Relaxed crystal structures

ZnIn2TeS3 (P2/m), relaxed in r2SCAN+rVV10:
{"group": "P2/m", "cell": {"a": 6.845, "b": 4.012, "c": 13.492, "beta": 106.49}, "sites": [["Zn", "2m", 0.1824, 0, 0.7156], ["In", "1a", 0, 0, 0], ["In", "1e", 0.5, 0.5, 0], ["In", "2n", 0.3492, 0.5, 0.3003], ["Te", "2m", 0.2031, 0, 0.3965], ["S", "2m", 0.2736, 0, 0.898], ["S", "2n", 0.2227, 0.5, 0.1046], ["S", "2n", 0.2825, 0.5, 0.6571]]}

MgIn2S4 (Imma), relaxed in r2SCAN+rVV10:
{"group": "Imma", "cell": {"a": 7.637, "b": 7.549, "c": 10.693}, "sites": [["In", "4e", 0, 0.25, 0.1151], ["Mg", "4b", 0, 0, 0.5], ["In", "4d", 0.25, 0.25, 0.75], ["S", "8h", 0, -0.0118, 0.2584], ["S", "8i", 0.2719, 0.25, -0.0082]]}

MgInAlS4 (Imma), relaxed in r2SCAN+rVV10:
{"group": "Imma", "cell": {"a": 7.401, "b": 7.333, "c": 10.432}, "sites": [["In", "4e", 0, 0.25, 0.1137], ["Mg", "4b", 0, 0, 0.5], ["Al", "4d", 0.25, 0.25, 0.75], ["S", "8h", 0, -0.0261, 0.2544], ["S", "8i", 0.2688, 0.25, -0.0213]]}

LiIn2Al3S8 (R3m), relaxed in r2SCAN+rVV10:
{"group": "R3m", "cell": {"a": 7.233, "c": 18.114}, "sites": [["In", "3a", 0, 0, 0.127], ["Li", "3a", 0, 0, 0.8749], ["In", "3a", 0, 0, 0.5073], ["Al", "9b", 0.5106, 0.4894, -0.0009], ["S", "3a", 0, 0, 0.2645], ["S", "3a", 0, 0, 0.7419], ["S", "9b", 0.1815, 0.8185, 0.0745], ["S", "9b", 0.827, 0.173, 0.9273]]}

LiIn2Al3S8 (Imm2), relaxed in r2SCAN+rVV10:
{"group": "Imm2", "cell": {"a": 7.227, "b": 7.35, "c": 10.306}, "sites": [["Al", "2a", 0, 0, 0.127], ["Li", "2b", 0, 0.5, 0.8751], ["In", "4d", 0, 0.2385, 0.508], ["Al", "4c", 0.2318, 0, 0.7464], ["S", "4d", 0, 0.2669, 0.2518], ["S", "4d", 0, 0.2265, 0.7559], ["S", "4c", 0.2526, 0, 0.9903], ["S", "4c", 0.2521, 0, 0.5194]]}

MgInAlS4 (I-4), relaxed in r2SCAN:
{"group": "I-4", "cell": {"a": 5.49, "c": 10.951}, "sites": [["Mg", "2a", 0, 0, 0], ["Al", "2b", 0, 0, 0.5], ["In", "2c", 0, 0.5, 0.25], ["S", "8g", 0.2776, 0.2527, 0.1224]]}

BeInAlS4 (I-4), relaxed in r2SCAN+rVV10:
{"group": "I-4", "cell": {"a": 5.11, "c": 10.944}, "sites": [["Be", "2a", 0, 0, 0], ["Al", "2b", 0, 0, 0.5], ["In", "2c", 0, 0.5, 0.25], ["S", "8g", 0.2603, 0.2178, 0.1147]]}

MgInAlS4 (R3m), relaxed in r2SCAN:
{"group": "R3m", "cell": {"a": 3.8, "c": 38.063}, "sites": [["Mg", "3a", 0, 0, 0], ["In", "3a", 0, 0, 0.7639], ["Al", "3a", 0, 0, 0.2411], ["S", "3a", 0, 0, 0.7016], ["S", "3a", 0, 0, 0.1284], ["S", "3a", 0, 0, 0.2979], ["S", "3a", 0, 0, 0.8842]]}

MgInAlS4 (I-4), relaxed in r2SCAN:
{"group": "I-4", "cell": {"a": 5.378, "c": 11.401}, "sites": [["In", "2a", 0, 0, 0], ["Al", "2b", 0, 0, 0.5], ["Mg", "2c", 0, 0.5, 0.25], ["S", "8g", 0.2778, 0.2577, 0.1242]]}

BeInAlS4 (I-4), relaxed in r2SCAN:
{"group": "I-4", "cell": {"a": 5.403, "c": 10.06}, "sites": [["In", "2a", 0, 0, 0], ["Al", "2b", 0, 0, 0.5], ["Be", "2c", 0, 0.5, 0.25], ["S", "8g", 0.252, 0.2826, 0.1386]]}

MgInAlS4 (I-4), relaxed in r2SCAN+rVV10:
{"group": "I-4", "cell": {"a": 5.679, "c": 10.259}, "sites": [["In", "2a", 0, 0, 0], ["Mg", "2b", 0, 0, 0.5], ["Al", "2c", 0, 0.5, 0.25], ["S", "8g", 0.2432, 0.2602, 0.1383]]}

BeInAlS4 (I-4), relaxed in r2SCAN:
{"group": "I-4", "cell": {"a": 5.32, "c": 10.289}, "sites": [["In", "2a", 0, 0, 0], ["Be", "2b", 0, 0, 0.5], ["Al", "2c", 0, 0.5, 0.25], ["S", "8g", 0.2768, 0.2794, 0.1289]]}

Be2In2Al2SeS7 (P1), relaxed in r2SCAN+rVV10:
{"group": "P1", "cell": {"a": 10.668, "b": 5.316, "c": 6.397, "alpha": 114.61, "beta": 115.14, "gamma": 89.6}, "sites": [["In", "1a", 0, 0, 0], ["In", "1a", 0.5044, 0.0059, -0.003], ["Be", "1a", 0.255, 0.5094, -0.0084], ["Be", "1a", 0.7527, 0.5034, -0.0009], ["Al", "1a", 0.1256, 0.7628, 0.5067], ["Al", "1a", 0.6283, 0.7548, 0.4971], ["Se", "1a", 0.2171, 0.4069, 0.2712], ["S", "1a", 0.7066, 0.4127, 0.2568], ["S", "1a", 0.4298, 0.8572, 0.2529], ["S", "1a", 0.9255, 0.8552, 0.2577], ["S", "1a", 0.0749, 0.5962, 0.7395], ["S", "1a", 0.579, 0.5999, 0.7396], ["S", "1a", 0.2992, 0.1544, 0.7391], ["S", "1a", 0.798, 0.153, 0.74]]}
